Relaxed structures from a DFT study of SO2 adsorbed on α-quartz SiO2(0001) with 9.7 geminal silanols per nm²

They can include metastable forms and reference structures, such as a clean host or a free molecule. Learned potentials proposed many of the starting structures, and made any amorphous part.

A slab (H28O86SSi35), relaxed in r2SCAN+rVV10 with the first 56 atoms held:
150
Lattice="12.8783 0 0 -6.4392 11.153 0 0 0 26" pbc="T T F"
O 4.898 0.035 5
H 0.004 0.703 5.009
O 0.299 1.628 5
H 8.283 2.296 5.009
O 8.578 3.221 5
H 3.683 3.89 5.009
O 3.978 4.815 5
H -0.916 5.483 5.009
O -0.621 6.408 5
H 7.363 7.076 5.009
O 7.658 8.001 5
H 2.764 8.669 5.009
O 3.058 9.595 5
H -1.836 10.263 5.009
H 6.634 0.006 5.192
H 2.035 1.599 5.192
H 10.314 3.192 5.192
H 5.714 4.786 5.192
H 1.115 6.379 5.192
H -3.485 7.972 5.192
H 4.794 9.565 5.192
O 7.541 0.274 5.441
O 2.942 1.867 5.441
O -1.658 3.46 5.441
O 6.621 5.053 5.441
O 2.022 6.647 5.441
O -2.578 8.24 5.441
O 5.701 9.833 5.441
Si 4.106 0.968 6.098
Si -0.493 2.562 6.098
Si 7.786 4.155 6.098
Si 3.187 5.748 6.098
Si -1.413 7.341 6.098
Si 6.866 8.935 6.098
Si 2.267 10.528 6.098
O 9.677 0.513 6.697
O 5.077 2.107 6.697
O 0.478 3.7 6.697
O 8.757 5.293 6.697
O 4.157 6.887 6.697
O -0.442 8.48 6.697
O -5.042 10.073 6.697
O -0.869 1.538 7.291
O 7.41 3.131 7.291
O 2.81 4.724 7.291
O -1.789 6.317 7.291
O 6.49 7.911 7.291
O 1.891 9.504 7.291
O -2.709 11.097 7.291
Si 10.744 0.739 7.89
Si 6.144 2.333 7.89
Si 1.545 3.926 7.89
Si -3.054 5.519 7.89
Si 5.224 7.113 7.89
Si 0.625 8.706 7.89
Si -3.974 10.299 7.89
O 6.621 0.914 8.483
O 2.02 2.507 8.485
O 10.297 4.099 8.484
O 5.697 5.693 8.486
O 1.097 7.286 8.485
O -3.501 8.88 8.487
O 4.779 10.472 8.483
O 10.064 1.572 9.094
O 5.466 3.166 9.097
O 0.865 4.763 9.094
O 9.147 6.354 9.096
O 4.542 7.946 9.093
O -0.051 9.543 9.096
O -4.65 11.136 9.096
Si 1.752 1.477 9.7
Si 10.022 3.066 9.696
Si 5.424 4.661 9.699
Si 0.827 6.256 9.7
Si -3.773 7.847 9.7
Si 4.5 9.44 9.695
Si -0.088 11.039 9.7
O 4.901 0.101 10.375
O 0.298 1.688 10.374
O 8.567 3.275 10.365
O 3.972 4.869 10.373
O -0.623 6.472 10.379
O 7.65 8.053 10.37
O 3.047 9.65 10.366
O 7.494 0.124 10.82
O 2.894 1.716 10.82
O -1.718 3.3 10.82
O 6.565 4.897 10.82
O 1.971 6.492 10.819
O -2.635 8.085 10.824
O 5.638 9.672 10.819
Si 4.188 1.029 11.492
Si -0.413 2.629 11.481
Si 7.865 4.213 11.48
Si 3.267 5.808 11.486
Si -1.334 7.407 11.491
Si 6.937 8.989 11.479
Si 2.35 10.59 11.484
O 9.87 0.522 11.987
O 5.25 2.116 12.025
O 0.645 3.736 11.98
O 8.938 5.307 11.98
O 4.339 6.9 11.991
O -0.273 8.507 12.005
O -4.879 10.092 11.982
O 3.725 0.174 12.78
O -0.851 1.795 12.796
O 7.423 3.383 12.793
O 2.816 4.978 12.797
O -1.785 6.57 12.799
O 6.499 8.163 12.796
O 1.904 9.756 12.793
Si 10.78 0.885 13.28
Si 6.183 2.478 13.303
Si 1.562 4.077 13.276
Si -3.033 5.659 13.277
Si 5.249 7.257 13.284
Si 0.656 8.854 13.29
Si -3.952 10.418 13.269
O 6.941 1.23 13.998
O 2.288 2.808 13.966
O -2.292 4.41 13.989
O 5.992 6.012 14
O 1.404 7.598 13.983
O -3.226 9.167 13.988
O 5.09 10.79 13.991
H 6.511 0.389 14.247
H 1.847 1.965 14.169
H 10.178 3.541 14.179
H 5.591 5.139 14.189
H 0.992 6.733 14.181
H -3.632 8.293 14.158
H 4.679 9.922 14.178
O 1.557 0.136 14.313
H 8.897 1.577 14.282
O 9.852 1.774 14.291
O 5.29 3.399 14.317
H -0.308 4.777 14.291
O 0.645 4.973 14.291
H 7.961 6.354 14.275
O 8.915 6.552 14.285
H 3.374 7.968 14.282
O 4.328 8.162 14.29
H -1.201 9.586 14.324
O -0.243 9.747 14.322
H -5.841 11.106 14.279
H 4.358 3.143 14.413
O 4.254 0.673 15.705
S 3.176 0.483 16.645
O 2.465 1.643 17.103

A slab (H28O86SSi35), relaxed in r2SCAN+rVV10 with the first 56 atoms held:
150
Lattice="12.8783 0 0 -6.4392 11.153 0 0 0 26" pbc="T T F"
O 4.898 0.035 5
H 0.004 0.703 5.009
O 0.299 1.628 5
H 8.283 2.296 5.009
O 8.578 3.221 5
H 3.683 3.89 5.009
O 3.978 4.815 5
H -0.916 5.483 5.009
O -0.621 6.408 5
H 7.363 7.076 5.009
O 7.658 8.001 5
H 2.764 8.669 5.009
O 3.058 9.595 5
H -1.836 10.263 5.009
H 6.634 0.006 5.192
H 2.035 1.599 5.192
H 10.314 3.192 5.192
H 5.714 4.786 5.192
H 1.115 6.379 5.192
H -3.485 7.972 5.192
H 4.794 9.565 5.192
O 7.541 0.274 5.441
O 2.942 1.867 5.441
O -1.658 3.46 5.441
O 6.621 5.053 5.441
O 2.022 6.647 5.441
O -2.578 8.24 5.441
O 5.701 9.833 5.441
Si 4.106 0.968 6.098
Si -0.493 2.562 6.098
Si 7.786 4.155 6.098
Si 3.187 5.748 6.098
Si -1.413 7.341 6.098
Si 6.866 8.935 6.098
Si 2.267 10.528 6.098
O 9.677 0.513 6.697
O 5.077 2.107 6.697
O 0.478 3.7 6.697
O 8.757 5.293 6.697
O 4.157 6.887 6.697
O -0.442 8.48 6.697
O -5.042 10.073 6.697
O -0.869 1.538 7.291
O 7.41 3.131 7.291
O 2.81 4.724 7.291
O -1.789 6.317 7.291
O 6.49 7.911 7.291
O 1.891 9.504 7.291
O -2.709 11.097 7.291
Si 10.744 0.739 7.89
Si 6.144 2.333 7.89
Si 1.545 3.926 7.89
Si -3.054 5.519 7.89
Si 5.224 7.113 7.89
Si 0.625 8.706 7.89
Si -3.974 10.299 7.89
O 6.614 0.914 8.485
O 2.025 2.511 8.494
O 10.322 4.097 8.46
O 5.686 5.691 8.492
O 1.098 7.295 8.506
O -3.509 8.874 8.48
O 4.779 10.472 8.482
O 10.052 1.568 9.086
O 5.463 3.165 9.098
O 0.861 4.764 9.09
O 9.149 6.347 9.099
O 4.544 7.946 9.095
O -0.063 9.551 9.091
O -4.636 11.139 9.102
Si 1.757 1.479 9.709
Si 10.014 3.07 9.666
Si 5.408 4.658 9.704
Si 0.823 6.251 9.71
Si -3.776 7.845 9.696
Si 4.504 9.441 9.694
Si -0.093 11.043 9.705
O 8.548 3.315 10.287
O 4.913 0.128 10.414
O 0.292 1.679 10.365
O 3.953 4.852 10.379
O -0.635 6.455 10.378
O 7.646 8.042 10.366
O 3.052 9.646 10.369
O 7.499 0.126 10.814
O 2.889 1.724 10.842
O -1.748 3.281 10.813
O 6.54 4.895 10.835
O 1.956 6.468 10.844
O -2.631 8.092 10.811
O 5.647 9.677 10.812
Si 7.867 4.216 11.441
Si 4.19 1.056 11.528
Si -0.44 2.611 11.464
Si 3.243 5.763 11.513
Si -1.34 7.402 11.484
Si 6.938 8.982 11.476
Si 2.35 10.588 11.481
O 9.862 0.524 11.987
O 0.602 3.736 11.953
O 8.926 5.319 11.953
O 4.314 6.843 12.043
O -0.261 8.486 11.991
O -4.861 10.069 11.977
O 5.233 2.151 12.09
O 7.493 3.318 12.725
O 3.713 0.204 12.817
O -0.861 1.784 12.788
O 2.775 4.9 12.801
O -1.811 6.584 12.796
O 6.476 8.156 12.783
O 1.899 9.757 12.79
Si 10.773 0.875 13.281
Si 6.261 2.456 13.312
Si 1.455 4.1 13.276
Si -3.065 5.675 13.262
Si 5.248 7.241 13.306
Si 0.655 8.848 13.281
Si -3.974 10.443 13.282
O 6.972 1.164 13.976
O -2.323 4.423 13.973
O 6.032 6.023 14.022
O 1.395 7.613 14.01
O -3.246 9.202 14.019
O 5.081 10.774 13.983
H 6.55 0.295 14.146
H 1.672 1.894 14.113
O 1.974 2.831 14.138
H 10.155 3.553 14.164
H -0.41 4.881 14.223
O 0.544 5.082 14.215
H 0.977 6.742 14.185
H -3.651 8.327 14.184
H 4.672 9.905 14.177
H -5.885 11.11 14.247
O 1.502 0.191 14.256
H 8.906 1.551 14.303
O 9.857 1.764 14.302
H 5.66 5.148 14.261
H 7.925 6.366 14.261
O 8.882 6.564 14.267
H 3.385 7.943 14.334
O 4.335 8.154 14.311
H -1.227 9.565 14.279
O -0.273 9.754 14.282
O 5.546 3.413 14.416
H 5.027 3.023 15.14
O 3.111 4.822 16.054
O 3.842 2.505 16.414
S 2.776 3.485 16.462
